Relaxed structures: Pd2Si on InAlP2(110)

The contact is strained to fit the semiconductor's face, in one or more orientations, and the learned potential PET-MAD chose the terminations. DFT then relaxed each cell, with the semiconductor's middle held.

A periodic cell with two interfaces (Al30In37P65Pd81Si35), relaxed in r2SCAN:
248
Lattice="-8.0236 5.692 0 -4.0118 -11.384 0 -0.8265 -0.5001 40.9928" pbc="T T T"
In -6.018 -8.538 0
P -8.024 -6.986 0
P -4.012 -6.986 0
In -10.03 -2.846 0
In -6.018 -2.846 0
In -2.006 -2.846 0
P -8.024 -1.294 0
P -4.012 -1.294 0
In -6.018 2.846 0
P -8.024 4.398 0
Al -12.035 -5.692 2.006
Al -8.024 -5.692 2.006
Al -4.012 -5.692 2.006
P -10.03 -4.398 2.006
P -6.018 -4.398 2.006
P -2.006 -4.398 2.006
Al -8.024 0 2.006
Al -4.012 0 2.006
P -6.018 1.294 2.006
P -2.006 1.294 2.006
In -6.018 -8.538 4.012
P -8.024 -6.986 4.012
P -4.012 -6.986 4.012
In -10.03 -2.846 4.012
In -6.018 -2.846 4.012
In -2.006 -2.846 4.012
P -8.024 -1.294 4.012
P -4.012 -1.294 4.012
In -6.018 2.846 4.012
P -8.024 4.398 4.012
P -6.018 -10.09 6.018
Al -12.035 -5.692 6.018
Al -8.024 -5.692 6.018
Al -4.012 -5.692 6.018
P -10.03 -4.398 6.018
P -6.018 -4.398 6.018
P -2.006 -4.398 6.018
Al -8.024 0 6.018
Al -4.012 0 6.018
P -6.018 1.294 6.018
In -2.041 -2.76 7.931
P -7.983 4.333 7.946
P -8.022 -7.042 7.953
P -4.017 -7.01 8.022
In -6.016 -2.797 7.992
P -8.041 -1.278 8.021
In -6.017 -8.583 8.07
In -10.021 -2.861 8.077
P -4.041 -1.239 8.054
In -5.998 2.765 8.099
Al -11.966 -5.822 9.949
Al -8.04 -5.749 9.918
Al -3.992 -5.58 9.904
P -2.031 -4.262 9.917
P -6.081 -4.361 10.031
Al -8.075 0.094 9.964
P -1.965 1.127 10.025
P -10.054 -4.443 10.116
Al -4.073 -0.049 10.148
P -6.025 1.298 10.198
P -7.763 -7.186 11.77
Pd -5.192 -5.907 12.029
P -8.689 -0.978 11.959
P -7.779 4.319 11.991
In -5.775 -8.76 12.091
In -2.034 -2.86 12.051
In -2.993 -7.695 12.201
In -6.023 -2.958 12.176
P -4.036 -1.176 12.299
In -5.825 2.546 12.521
In -10.106 -5.005 12.738
Pd -1.741 -0.092 12.688
P -3.529 -5.168 13.485
Pd -8.333 -2.766 13.513
Pd -9.237 0.763 13.582
Pd -7.667 -5.828 13.672
Pd -4.51 -8.935 14.518
Pd -3.95 -0.044 14.521
Pd -7.599 4.746 14.642
Pd -5.749 -2.28 14.835
Si -7.77 -0.795 14.809
Pd -6.661 1.261 14.756
Si -1.61 0.389 14.924
Si -6.452 -7.52 14.968
Si -8.673 2.649 15.026
Pd -5.16 -5.434 15.079
Pd -10.61 -1.211 15.066
Pd -8.957 -8.004 15.153
Si -7.283 -4.072 15.223
Pd -3.121 -3.507 15.162
Pd -9.803 -4.502 15.338
Pd -6.825 -9.478 16.329
Pd -1.923 -1.421 16.41
Pd -7.601 -6.04 16.516
Pd -8.45 -2.371 16.469
Pd -8.99 0.68 16.464
Si -10.047 -6.422 16.723
Si -4.267 -1.897 16.74
Si -5.147 1.497 16.656
Si -3.429 -5.323 16.836
Si -10.871 -2.919 16.776
Pd -4.229 -10.665 16.968
Pd -6.363 -0.571 16.962
Pd -5.025 -7.428 17.063
Pd -7.398 2.95 17.067
Pd -6.111 -3.851 17.314
Pd -8.313 -7.943 18.321
Pd -9.146 -4.411 18.277
Pd -2.601 -3.379 18.291
Pd -3.444 0.059 18.306
Pd -9.941 -1.072 18.387
Si -5.988 -9.276 18.622
Si -6.794 -5.846 18.736
Si -7.533 -2.341 18.705
Si -1.15 -1.182 18.681
Si -8.329 0.942 18.713
Pd -10.852 -6.491 19.012
Pd -4.401 -5.43 18.999
Pd -5.998 1.332 18.978
Pd -3.651 -8.876 19.057
Pd -5.129 -2.027 19.064
Pd -8.073 2.81 20.391
Si -5.582 3.275 20.448
Pd -5.734 -7.394 20.454
Si -3.137 -7.009 20.502
Pd -8.37 -6.033 20.544
Pd -6.424 -4.07 20.546
Si -3.904 -3.605 20.519
Pd -9.052 -2.748 20.516
Pd -2.653 -1.563 20.535
Si -4.763 -0.164 20.546
Pd -9.875 0.708 20.543
Pd -3.492 1.857 20.495
Pd -4.9 -10.835 20.622
Si -10.462 -4.668 20.562
Pd -7.255 -0.629 20.563
Pd -3.735 -8.723 22.038
Pd -10.862 -6.596 21.984
Pd -4.311 -5.507 22.001
Pd -5.166 -2.082 21.993
Pd -6.04 1.442 21.968
Si -6.707 -5.847 22.322
Si -6.038 -9.212 22.369
Si -7.517 -2.531 22.366
Si -1.158 -1.31 22.396
Si -8.355 1.012 22.362
Pd -8.281 -7.89 22.665
Pd -2.594 -3.388 22.735
Pd -9.776 -1.161 22.701
Pd -3.57 0.117 22.738
Pd -9.411 -4.375 22.806
Pd -6.517 -0.527 23.929
Pd -7.578 2.924 23.893
Pd -4.353 -10.63 23.972
Pd -5.199 -7.205 23.987
Pd -5.624 -4.042 24.013
Si -4.359 -1.871 24.245
Si -5.217 1.606 24.228
Si -10.198 -6.315 24.282
Si -3.436 -5.514 24.3
Si -10.856 -2.981 24.331
Pd -7.741 -5.844 24.474
Pd -6.838 -9.348 24.637
Pd -8.238 -2.675 24.636
Pd -2.053 -1.374 24.612
Pd -9.074 0.703 24.614
Pd -9.017 -7.888 25.743
Pd -3.26 -3.584 25.69
Pd -10.389 -1.312 25.939
Pd -4.156 0.056 25.921
Si -6.536 -7.411 25.985
Pd -9.927 -4.567 26.019
Si -6.937 -4.238 26.02
Si -7.712 -0.786 26.051
Pd -6.747 1.393 26.139
Pd -7.791 4.67 26.099
Si -1.718 0.466 26.179
Si -8.911 2.529 26.205
Pd -4.542 -8.813 26.347
Pd -5.686 -2.21 26.257
Pd -4.911 -5.66 26.526
Pd -7.62 -5.938 27.5
Pd -8.197 -2.82 27.495
Pd -2.262 -1.588 27.592
P -9.189 -0.508 27.988
In -10.165 -6.606 28.135
In -4.711 1.654 28.079
Pd -6.442 -0.489 28.304
Pd -5.954 -10.227 28.45
In -3.139 -4.307 28.378
In -11.076 -3.683 28.545
Pd -8.313 1.647 28.601
In -5.453 -7.462 28.796
P -4.499 -1.806 28.768
In -6.167 -3.891 28.854
P -8.407 3.931 29.025
P -8.137 -7.574 29.358
P -9.276 -2.06 29.48
P -6.904 0.783 30.683
P -2.772 0.752 30.724
Al -4.806 -0.519 30.831
P -10.812 -4.95 30.887
P -2.877 -4.914 30.944
Al -0.801 -0.543 31.027
P -6.765 -4.868 31.122
Al -8.764 -6.19 31.167
Al -4.822 -6.249 31.16
Al -8.862 -0.465 31.178
In -6.851 -9.156 32.832
In -6.843 2.256 32.842
In -10.837 -3.391 32.924
In -2.858 -3.322 32.933
P -4.815 -1.71 32.926
In -6.789 -3.253 33.037
P -8.826 3.848 33.004
P -8.842 -7.57 33.055
P -4.849 -7.602 33.062
P -8.86 -1.827 33.08
Al -8.85 -6.192 34.975
Al -4.838 -6.192 34.975
P -10.856 -4.898 34.975
P -6.844 -4.898 34.975
P -2.832 -4.898 34.975
Al -8.85 -0.5 34.975
Al -4.838 -0.5 34.975
Al -0.826 -0.5 34.975
P -6.844 0.794 34.975
P -2.832 0.794 34.975
In -6.844 -9.038 36.981
P -8.85 -7.486 36.981
P -4.838 -7.486 36.981
In -10.856 -3.346 36.981
In -6.844 -3.346 36.981
In -2.832 -3.346 36.981
P -8.85 -1.794 36.981
P -4.838 -1.794 36.981
In -6.844 2.346 36.981
P -8.85 3.898 36.981
Al -8.85 -6.192 38.987
Al -4.838 -6.192 38.987
P -10.856 -4.898 38.987
P -6.844 -4.898 38.987
P -2.832 -4.898 38.987
Al -8.85 -0.5 38.987
Al -4.838 -0.5 38.987
Al -0.826 -0.5 38.987
P -6.844 0.794 38.987
P -2.832 0.794 38.987

A periodic cell with two interfaces (Al28In28P55Pd65Si26), relaxed in r2SCAN:
202
Lattice="4.0118 5.692 0 -12.0354 5.692 0 -4.6908 3.2992 41.9616" pbc="T T T"
In -6.018 2.846 0
In -2.006 2.846 0
In 2.006 2.846 0
P -8.024 4.398 0
P -4.012 4.398 0
P 0 4.398 0
In -6.018 8.538 0
P -8.024 10.09 0
P -2.006 1.294 2.006
Al -8.024 5.692 2.006
Al -4.012 5.692 2.006
Al 0 5.692 2.006
P -10.029 6.986 2.006
P -6.018 6.986 2.006
P -2.006 6.986 2.006
Al -8.024 11.384 2.006
In -2.006 2.846 4.012
P -8.024 4.398 4.012
P -4.012 4.398 4.012
P 0 4.398 4.012
In -10.029 8.538 4.012
In -6.018 8.538 4.012
In -2.006 8.538 4.012
P -8.024 10.09 4.012
P -2.006 1.294 6.018
Al -8.024 5.692 6.018
Al -4.012 5.692 6.018
Al 0 5.692 6.018
P -10.029 6.986 6.018
P -6.018 6.986 6.018
P -2.006 6.986 6.018
Al -8.024 11.384 6.018
P 0.056 4.239 7.9
In -6.066 8.662 7.946
P -7.972 4.366 7.953
P -4.029 4.375 7.954
In -2.029 2.811 8.079
In -1.991 8.5 8.059
P -8.092 10.146 8.079
In -9.951 8.402 8.171
Al 0.011 5.597 9.784
Al -4.123 5.867 9.787
Al -7.757 5.62 9.933
P -1.986 6.846 10.014
P -6.046 7.254 10
P -2.067 1.265 10.151
P -9.884 6.69 10.202
Al -8.048 11.317 10.208
P -4.601 4.496 11.599
P -6.762 4.251 11.745
P -0.11 4.325 11.752
In -2.38 3.221 12.094
In -6.336 8.459 12.332
P -8.252 10.204 12.34
Pd 0.915 6.401 12.548
In -1.776 6.888 12.632
In -9.635 6.952 12.751
Pd -5.624 5.804 13.257
Pd -3.757 8.482 13.336
Pd -10.537 9.465 13.33
Pd -12.44 6.845 13.439
Pd -7.632 7.165 14.63
Pd -2.481 2.782 14.716
Si -7.272 4.748 14.659
Pd -5.602 10.134 14.674
Pd -0.594 5.561 14.764
Si 1.725 6.041 14.818
Si -5.27 7.489 14.918
Si -12.189 8.772 14.931
Pd -8.326 10.027 14.893
Pd -3.329 5.883 14.954
Pd -1.254 8.483 15.015
Pd -10.295 7.21 15.365
Pd -5.665 5.397 16.33
Pd -3.663 8.611 16.252
Pd -12.744 6.794 16.421
Pd -10.609 9.895 16.382
Si -3.717 3.926 16.534
Si -1.843 6.717 16.608
Si -8.702 8.368 16.668
Si -6.86 10.895 16.654
Pd -1.253 3.943 16.981
Pd -8.365 5.681 17.026
Pd 0.611 7.065 16.994
Pd -6.284 8.263 16.983
Pd -1.64 8.781 18.049
Pd -3.935 6.521 18.244
Pd -10.864 7.701 18.256
Si -6.38 6.169 18.522
Si -4.252 9.096 18.52
Pd -8.982 10.643 18.483
Si -13.386 7.573 18.605
Si -11.415 10.225 18.646
Pd -3.095 3.563 18.934
Pd -1.21 6.084 18.885
Pd -6.243 10.437 18.908
Pd -8.152 7.845 18.961
Pd -7.904 5.255 20.248
Pd -5.216 4.975 20.314
Si -9.836 6.805 20.348
Si -0.774 8.174 20.3
Si -2.917 5.532 20.435
Pd 1.108 6.582 20.367
Pd -3.117 8.102 20.408
Pd -12.191 6.658 20.545
Pd -5.863 7.955 20.543
Si -7.871 9.684 20.533
Pd -0.877 3.812 20.608
Pd -10.213 9.239 20.554
Pd -3.275 3.488 21.877
Pd -6.151 10.621 21.852
Pd -1.174 6.333 21.96
Pd -8.205 7.604 21.97
Si -6.398 6.004 22.193
Si -13.489 7.597 22.329
Si -4.401 8.97 22.277
Si -11.35 10.525 22.258
Pd -3.905 6.363 22.525
Pd -5.899 3.468 22.699
Pd -8.802 10.48 22.681
Pd -10.849 7.66 22.835
Pd -1.385 4.033 23.819
Pd -8.302 5.368 23.765
Pd 0.525 7.295 23.982
Pd -6.539 8.752 23.953
Si -3.849 4.188 24.182
Si -1.973 6.826 24.17
Si -8.893 8.255 24.202
Si -6.782 11.241 24.183
Pd -5.705 5.784 24.497
Pd -10.767 10.081 24.512
Pd -12.826 6.939 24.59
Pd -3.885 8.387 24.563
Pd -1.413 8.699 25.656
Pd -8.378 10.081 25.808
P -7.31 4.674 25.902
Pd -3.42 6.013 25.93
Pd -10.397 7.531 25.935
Si -12.329 8.923 25.913
Pd -0.777 5.752 26.082
Pd -7.708 7.082 26.058
Si -10.572 12.005 26.073
Pd -5.613 10.414 26.164
Pd -2.666 3.046 26.29
Al -5.38 7.759 26.484
Pd -5.675 5.362 27.379
Pd -10.761 10.043 27.454
Pd -8.764 12.359 27.561
Pd -3.638 9.026 27.779
P -3.177 4.79 27.945
Al -8.712 8.548 27.895
P -7.161 10.411 27.89
Al -0.994 8.741 28.13
Al -13.055 9.376 28.33
In -6.559 6.136 29.735
In -10.742 11.546 29.68
P -4.603 7.907 29.759
In -10.782 6.202 29.962
P -8.682 7.564 30.018
P -12.884 7.697 30.015
In -2.768 6.25 30.116
P -0.597 7.531 30.069
P -6.636 4.635 31.845
Al -4.649 9.035 31.846
P -10.697 10.233 31.898
P -6.717 10.269 31.908
Al -4.685 3.269 31.973
P -2.695 4.568 31.991
Al -8.7 8.945 31.961
Al -12.725 8.99 32.018
In -10.698 6.119 33.927
In -6.659 6.135 33.902
P -4.688 7.748 33.896
In -10.714 11.811 33.903
In -2.712 6.168 33.965
P -12.71 7.661 33.97
P -8.689 7.665 33.96
P -0.679 7.675 33.965
Al -4.691 3.299 35.944
P -6.697 4.593 35.944
Al -12.714 8.991 35.944
Al -8.703 8.991 35.944
Al -4.691 8.991 35.944
P -14.72 10.285 35.944
P -10.708 10.285 35.944
P -6.697 10.285 35.944
In -10.708 6.145 37.95
In -6.697 6.145 37.95
In -2.685 6.145 37.95
P -12.714 7.697 37.95
P -8.703 7.697 37.95
P -4.691 7.697 37.95
In -10.708 11.837 37.95
P -12.714 13.389 37.95
Al -4.691 3.299 39.956
P -6.697 4.593 39.956
Al -12.714 8.991 39.956
Al -8.703 8.991 39.956
Al -4.691 8.991 39.956
P -14.72 10.285 39.956
P -10.708 10.285 39.956
P -6.697 10.285 39.956

A periodic cell with two interfaces (Al24In28P51Pd67Si27), relaxed in r2SCAN:
197
Lattice="4.0118 5.692 0 -12.0354 5.692 0 -6.5689 0.114 40.4995" pbc="T T T"
In -6.018 2.846 0
In -2.006 2.846 0
In 2.006 2.846 0
P -8.024 4.398 0
P -4.012 4.398 0
P 0 4.398 0
In -6.018 8.538 0
P -8.024 10.09 0
P -2.006 1.294 2.006
Al -12.035 5.692 2.006
Al -8.024 5.692 2.006
Al -4.012 5.692 2.006
Al 0 5.692 2.006
P -10.029 6.986 2.006
P -6.018 6.986 2.006
P -2.006 6.986 2.006
In -6.018 2.846 4.012
In -2.006 2.846 4.012
P -8.024 4.398 4.012
P -4.012 4.398 4.012
P 0 4.398 4.012
In -10.029 8.538 4.012
In -6.018 8.538 4.012
P -8.024 10.09 4.012
P -2.006 1.294 6.018
Al -12.035 5.692 6.018
Al -8.024 5.692 6.018
Al -4.012 5.692 6.018
Al 0 5.692 6.018
P -10.029 6.986 6.018
P -6.018 6.986 6.018
P -2.006 6.986 6.018
P -8.039 4.319 7.936
P 0.023 4.328 7.931
In -2.061 2.9 7.962
P -8.061 10.075 8.044
In -6.002 2.833 8.059
P -4.046 4.466 8.078
In -10.013 8.447 8.111
In -6.064 8.52 8.061
Al -0.113 5.67 9.843
P -2.049 1.262 9.92
Al -8.019 5.484 9.968
Al -12.055 5.67 10.052
Al -3.971 5.747 10.13
P -9.991 6.863 10.137
P -6.119 6.947 10.094
P -1.984 7.073 10.124
P -2.154 2.78 11.504
P -0.427 4.229 11.671
P -7.591 4.153 11.926
P -6.8 7.764 12.039
In -9.534 7.922 12.506
In -5.799 2.325 12.652
In -11.611 4.9 12.72
Pd -10.35 10.568 12.727
In -3.746 5.032 12.764
Pd -12.277 7.807 12.802
Pd -5.383 9.139 13.318
Pd -7.683 5.973 13.395
Pd -3.019 2.017 13.552
Pd -1.004 5.438 13.554
Pd -3.729 7.222 14.725
Si -6.069 7.163 14.789
Pd -5.607 4.686 14.854
Si 1.001 5.656 14.921
Pd -12.731 6.071 14.902
Pd -10.735 8.761 14.871
Si -1.093 2.875 14.985
Si -7.87 4.116 15.026
Pd -9.997 5.89 15.08
Pd -7.973 8.785 15.078
Pd -2.956 4.434 15.315
Pd -5.134 1.853 15.376
Pd -9.617 3.339 16.367
Pd -7.638 6.197 16.369
Pd -2.65 1.83 16.49
Pd -0.549 4.826 16.454
Si -11.482 4.938 16.746
Si -9.549 7.743 16.746
Si -2.536 6.32 16.832
Si -4.496 3.557 16.894
Pd -9.899 10.357 17.029
Pd -6.967 3.322 17.145
Pd -5.022 6.33 17.141
Pd -12.028 7.707 17.177
Pd -7.554 8.396 18.186
Pd -2.503 4.171 18.295
Pd -9.462 5.462 18.346
Pd -4.494 1.199 18.438
Si -5.026 8.438 18.646
Si -6.96 5.77 18.695
Si -14.028 7 18.71
Si -11.964 9.91 18.693
Pd -12.182 5.454 19.033
Pd -5.165 4.175 19.09
Pd -3.193 6.919 19.102
Pd -10.129 8.372 19.073
Pd -12.496 7.988 20.358
Si -5.486 2.103 20.495
Pd -3.144 2.535 20.524
Pd -10.282 3.68 20.474
Pd -7.514 3.81 20.464
Si -10.471 6.313 20.467
Pd -8.143 6.852 20.53
Si -3.494 4.997 20.637
Pd -1.164 5.142 20.568
Pd -10.477 10.932 20.615
Pd -5.447 6.578 20.714
Si -8.616 9.334 20.673
Pd -5.148 3.993 22.035
Pd -10.311 8.249 22.049
Pd -12.175 5.706 22.104
Pd -3.094 7.008 22.078
Si -7.016 5.579 22.33
Si -9.064 2.784 22.368
Si -13.948 7.276 22.408
Pd -9.435 5.339 22.513
Si -11.98 9.957 22.489
Pd -4.408 1.177 22.619
Pd -2.431 4.049 22.839
Pd -7.701 8.631 22.859
Pd -5.15 6.338 23.821
Pd -7.049 3.531 23.913
Pd -9.93 10.332 24.044
Pd -12.092 7.764 24.131
Si -4.58 3.4 24.322
Si -2.337 6.636 24.308
Si -11.577 5.134 24.391
Si -9.688 7.847 24.38
Pd -7.82 6.254 24.532
Pd -9.712 3.511 24.584
Pd -0.55 5.017 24.734
Pd -14.784 7.455 24.683
Pd -3.083 4.708 25.625
Pd -8.005 8.679 25.849
Pd -7.809 1.806 26.015
Si -8.058 4.34 26.048
Si -6.098 7.122 26.031
Pd -10.089 6.08 26.115
Pd -5.003 1.801 26.198
Pd -5.732 4.651 26.193
Pd -10.654 9.088 26.446
Si -15.238 5.768 26.5
Pd -12.863 5.791 26.464
In -13.308 8.639 26.531
Pd -9.652 3.415 27.483
Pd -7.632 6.162 27.614
P -11.155 5.059 28.226
In -3.709 4.17 28.281
Pd -1.476 5.681 28.345
Pd -14.908 7.232 28.355
In -8.843 8.712 28.423
In -7.227 2.22 28.495
Pd -11.777 7.539 28.452
P -6.217 4.522 28.711
P -11.463 9.887 28.664
P -4.504 1.425 30.263
P -8.588 7.083 30.398
Al -14.702 5.622 30.52
Al -10.677 5.838 30.46
P -12.754 7.005 30.486
Al -2.526 5.783 30.612
Al -6.492 5.9 30.554
P -4.475 7.139 30.587
In -4.579 2.93 32.391
In -12.611 8.588 32.44
In -8.548 3.032 32.522
P -10.585 4.521 32.459
P -6.537 4.544 32.504
P -2.545 4.453 32.535
In -8.56 8.631 32.452
P -10.603 10.117 32.542
Al -14.592 5.806 34.482
Al -10.581 5.806 34.482
Al -6.569 5.806 34.482
Al -2.557 5.806 34.482
P -16.598 7.1 34.482
P -12.587 7.1 34.482
P -8.575 7.1 34.482
P -4.563 7.1 34.482
In -8.575 2.96 36.488
In -4.563 2.96 36.488
P -14.592 4.512 36.488
P -10.581 4.512 36.488
P -6.569 4.512 36.488
In -12.587 8.652 36.488
In -8.575 8.652 36.488
P -14.592 10.204 36.488
P -8.575 1.408 38.494
Al -14.592 5.806 38.494
Al -10.581 5.806 38.494
Al -6.569 5.806 38.494
Al -2.557 5.806 38.494
P -16.598 7.1 38.494
P -12.587 7.1 38.494
P -8.575 7.1 38.494
